Relaxed structures: R-3m CdCl2(0001) on R-3m MgAl2Se4(0001)

1 cell of CdCl2(0001) on 1 of MgAl2Se4(0001), with [2-1-10] along [1-210]; the film is strained by +0.9% and +0.9% in the plane and −0.7% along its normal. The learned potential PET-MAD placed the film on the substrate, for up to three pairs of terminations. DFT then relaxed up to 6 Å on each side of the interface, with the rest of the substrate held and the rest of the film rigid, and the same atoms of each slab alone.

The interface (4 Al, 4 Cd, 8 Cl, 2 Mg and 8 Se atoms), relaxed in r2SCAN+rVV10:
26
Lattice="3.8742 0 0 -1.9371 3.3551 0 0 0 60.48" pbc="T T F"
Se 1.94 1.104 7.428
Al 0.003 2.222 8.488
Se 0.001 2.236 10.771
Mg 1.937 1.118 12.205
Se 0 0 13.638
Al 0 0 15.923
Se 1.937 1.118 16.975
Se 0 0 20.293
Al 1.937 1.118 21.345
Se 1.937 1.118 23.63
Mg 0 0 25.062
Se 0.001 2.235 26.494
Al 0.006 2.228 28.776
Se -1.931 3.347 29.83
Cl 0.027 2.207 32.932
Cd 1.965 1.087 34.343
Cl -1.908 3.323 35.757
Cl 1.976 1.071 38.682
Cd -1.899 3.308 40.105
Cl 0.038 2.189 41.527
Cl -1.899 3.308 44.435
Cd 0.038 2.189 45.858
Cl 1.976 1.071 47.28
Cl 0.037 2.187 50.207
Cd 1.975 1.069 51.629
Cl -1.899 3.304 53.058

The strained slab of R-3m CdCl2(0001) alone (4 Cd and 8 Cl atoms), relaxed in r2SCAN+rVV10:
12
Lattice="3.8742 0 0 -1.9371 3.3551 0 0 0 33.6" pbc="T T F"
Cl 0.04 2.183 6.714
Cd 1.978 1.066 8.139
Cl -1.897 3.303 9.557
Cl 1.979 1.065 12.511
Cd -1.895 3.302 13.933
Cl 0.042 2.183 15.356
Cl -1.895 3.302 18.264
Cd 0.042 2.183 19.686
Cl 1.979 1.065 21.109
Cl 0.041 2.181 24.036
Cd 1.979 1.063 25.458
Cl -1.895 3.298 26.886
